Relaxed structures from a DFT study of the reaction MoO2Cl2* → MoO2Cl* + Cl* on Mo(110) precovered with 10.7 NH per nm²

They can include metastable forms and reference structures, such as a clean host or a free molecule. Learned potentials proposed many of the starting structures, and made any amorphous part.

A slab (H12Mo64N12), relaxed in rev-vdW-DF2 with the first 32 atoms held:
88
Lattice="10.9074 0 0 -3.6358 10.2836 0 0 0 25" pbc="T T F"
Mo 0 0 6
Mo 2.727 0 6
Mo 5.454 0 6
Mo 8.181 0 6
Mo -0.909 2.571 6
Mo 1.818 2.571 6
Mo 4.545 2.571 6
Mo 7.272 2.571 6
Mo -1.818 5.142 6
Mo 0.909 5.142 6
Mo 3.636 5.142 6
Mo 6.363 5.142 6
Mo -2.727 7.713 6
Mo 0 7.713 6
Mo 2.727 7.713 6
Mo 5.454 7.713 6
Mo 0.909 1.285 8.226
Mo 3.636 1.285 8.226
Mo 6.363 1.285 8.226
Mo 9.089 1.285 8.226
Mo 0 3.856 8.226
Mo 2.727 3.856 8.226
Mo 5.454 3.856 8.226
Mo 8.181 3.856 8.226
Mo -0.909 6.427 8.226
Mo 1.818 6.427 8.226
Mo 4.545 6.427 8.226
Mo 7.272 6.427 8.226
Mo -1.818 8.998 8.226
Mo 0.909 8.998 8.226
Mo 3.636 8.998 8.226
Mo 6.363 8.998 8.226
Mo 8.172 0.065 10.424
Mo 1.839 2.517 10.41
Mo -0.913 2.591 10.448
Mo 4.515 2.603 10.433
Mo 7.254 2.646 10.423
Mo 3.604 5.142 10.444
Mo 9.064 5.163 10.441
Mo 5.423 7.765 10.446
Mo 0.01 0.01 10.474
Mo 5.418 0.045 10.45
Mo 0.899 5.102 10.484
Mo 6.325 5.193 10.469
Mo 2.674 7.723 10.49
Mo 8.17 7.712 10.465
Mo -0.884 10.253 10.507
Mo 0.018 7.691 10.562
Mo 6.27 1.708 12.639
Mo 0.039 3.69 12.601
Mo 3.507 9.406 12.634
Mo 3.664 0.949 12.745
Mo 0.765 1.197 12.684
Mo 8.966 1.336 12.684
Mo 2.664 3.525 12.673
Mo 5.324 4.141 12.655
Mo 4.442 6.766 12.662
Mo 8.162 3.95 12.755
Mo 1.903 6.076 12.769
Mo -0.944 6.29 12.787
Mo 7.19 6.519 12.77
Mo -1.926 8.905 12.769
Mo 6.224 9.062 12.759
Mo 0.955 8.588 12.977
N 5.553 0.088 13.719
N 2.883 7.753 13.73
N 3.666 5.033 13.766
N 7.723 2.315 13.969
N -1.201 4.569 13.977
N 6.766 4.853 13.964
N -2.245 7.256 14.022
N 5.846 7.447 14.019
N -0.496 9.62 14.034
N -3.226 9.944 13.991
N 4.933 10.06 13.983
N 0.505 6.873 14.099
H 5.543 0.124 14.749
H 3.691 5.011 14.795
H 2.898 7.722 14.76
H 7.696 2.286 14.994
H -1.167 4.556 15.003
H 6.714 4.89 14.989
H -2.269 7.299 15.048
H 5.826 7.466 15.046
H -0.643 9.696 15.048
H -3.297 9.958 15.015
H 4.888 10.12 15.007
H 0.423 6.833 15.123
